Relaxed point defects in Hf6RuSb2 (P-62m)

Each is one defect in a periodic cell, named by the atoms that it adds and removes. Nearby atoms may have rearranged, and its site needn't be the most stable one. Unless it was free, the lattice is the bulk crystal's, which may come from another functional.

One Sb vacancy (Hf36Ru6Sb11), relaxed in r2SCAN:
53
Lattice="3.8987 -6.7528 7.1708 -7.7974 0 7.1708 -3.8987 -6.7528 -7.1708" pbc="T T T"
Ru -3.932 -6.709 -5.428
Hf -4.858 -8.406 -3.593
Hf -1.969 -6.753 -3.593
Hf -4.842 -5.09 -3.565
Hf -2.404 -9.453 -1.772
Hf -7.015 -6.769 -1.775
Hf -2.337 -4.048 -1.81
Ru -3.856 -6.79 -1.74
Hf -0.968 -11.75 -0.003
Sb -7.797 -9.004 0.031
Hf -4.877 -8.448 0.025
Hf -9.739 -6.753 0.025
Hf -1.894 -6.793 -0.003
Hf -4.85 -5.071 -0.015
Sb -7.763 -4.51 0.001
Sb -0.01 -4.468 0.001
Hf -0.98 -1.665 -0.015
Ru -3.844 -6.746 1.743
Hf -6.248 -10.804 1.811
Hf -2.392 -9.466 1.776
Hf -7.013 -6.761 1.811
Hf 0.795 -6.701 1.776
Hf -2.343 -4.062 1.782
Hf -6.245 -2.693 1.782
Sb 0 -9.004 3.46
Sb -3.893 -11.27 3.588
Hf -4.863 -8.424 3.577
Hf -1.987 -6.767 3.605
Hf -4.851 -5.096 3.577
Sb -7.787 -4.489 3.588
Sb -0.017 -4.499 3.588
Sb -3.899 -2.251 3.582
Sb -7.797 -9.004 3.721
Hf -6.206 -10.861 5.399
Hf -2.337 -9.457 5.36
Ru -3.952 -6.772 5.431
Hf 0.775 -6.753 5.36
Hf -6.985 -6.697 5.399
Hf -2.354 -4.046 5.396
Hf -6.226 -2.691 5.396
Sb 0 -9.004 7.146
Hf -4.935 -8.469 7.167
Hf -1.967 -6.769 7.156
Hf -4.877 -5.058 7.196
Sb -0.024 -4.528 7.172
Hf -6.201 -10.844 8.946
Ru -3.921 -6.803 8.913
Hf 0.791 -6.751 8.952
Hf -6.233 -2.693 8.982
Hf -1.988 -6.757 10.748
Hf -4.863 -5.082 10.748
Hf -4.867 -8.401 10.776
Ru -3.888 -6.697 12.602
